Relaxed point defects in TaSc2AlC2 (P63/mmc)

Each is one defect in a periodic cell, named by the atoms that it adds and removes. Nearby atoms may have rearranged, and its site needn't be the most stable one. Unless it was free, the lattice is the bulk crystal's, which may come from another functional.

One interstitial He atom (Al14C28HeSc28Ta14), relaxed in r2SCAN with the lattice free:
85
Lattice="-6.4224 -5.5617 0 -8.0281 2.781 0 0 0 -20.0251" pbc="T T T"
C -8.024 -4.638 -18.762
C -12.844 -1.858 -18.771
C -9.632 -1.859 -18.764
C -6.421 -1.857 -18.764
C -3.211 -1.86 -18.762
C -8.028 0.923 -18.764
C -4.818 0.925 -18.762
Sc -9.635 -3.713 -17.497
Sc -6.419 -3.711 -17.499
Sc -11.239 -0.933 -17.499
Sc -8.027 -0.931 -17.493
Sc -4.813 -0.932 -17.497
Sc -1.604 -0.928 -17.497
Sc -6.423 1.852 -17.499
Al -11.236 -2.783 -15.03
Al -8.031 -2.793 -15.03
Al -4.818 -2.784 -15.03
Al -9.638 0.004 -15.03
Al -6.412 -0.003 -15.03
Al -3.21 -0.004 -15.03
Al -8.026 2.775 -15.03
Sc -9.635 -3.713 -12.563
Sc -6.419 -3.711 -12.561
Sc -11.239 -0.933 -12.561
Sc -8.027 -0.931 -12.567
Sc -4.813 -0.932 -12.563
Sc -1.604 -0.928 -12.563
Sc -6.423 1.852 -12.561
C -8.024 -4.638 -11.298
C -12.844 -1.858 -11.289
C -9.632 -1.859 -11.296
C -6.421 -1.857 -11.296
C -3.211 -1.86 -11.298
C -8.028 0.923 -11.296
C -4.818 0.925 -11.298
Ta -6.42 -5.559 -10.015
Ta -11.245 -2.787 -10.015
Ta -8.023 -2.79 -10.033
Ta -4.81 -2.789 -10.015
Ta -9.639 -0.004 -10.033
Ta -6.418 0.002 -10.033
Ta -3.21 -0.004 -10.02
C -9.635 -3.717 -8.762
C -8.027 -0.931 -8.772
C -4.81 -0.93 -8.762
C -1.608 -0.926 -8.762
C -6.412 -3.717 -8.736
C -11.248 -0.936 -8.736
C -6.421 1.861 -8.736
Sc -8.041 -4.624 -7.475
Sc -9.61 -1.874 -7.515
Sc -3.19 -1.852 -7.474
Sc -6.419 -1.83 -7.515
Sc -8.052 0.912 -7.515
Sc -4.821 0.903 -7.475
Sc -12.844 -1.858 -7.433
Al -10.572 -3.054 -5.017
Al -7.788 -2.698 -5.017
Al -4.916 -2.066 -5.017
He -12.848 -1.855 -5.017
Al -0.571 -0.45 -5.017
Al -9.679 -0.256 -5.017
Al -3.211 -0.001 -5.017
Al -6.616 0.163 -5.017
Sc -8.041 -4.624 -2.56
Sc -12.844 -1.858 -2.602
Sc -3.19 -1.852 -2.561
Sc -4.821 0.903 -2.56
Sc -9.61 -1.874 -2.52
Sc -6.419 -1.83 -2.52
Sc -8.052 0.912 -2.52
C -9.635 -3.717 -1.273
C -6.412 -3.717 -1.299
C -11.248 -0.936 -1.299
C -8.027 -0.931 -1.262
C -4.81 -0.93 -1.273
C -1.608 -0.926 -1.273
C -6.421 1.861 -1.299
Ta -6.42 -5.559 -0.02
Ta -11.245 -2.787 -0.02
Ta -8.023 -2.79 -0.002
Ta -4.81 -2.789 -0.02
Ta -9.639 -0.004 -0.002
Ta -6.418 0.002 -0.002
Ta -3.21 -0.004 -0.015
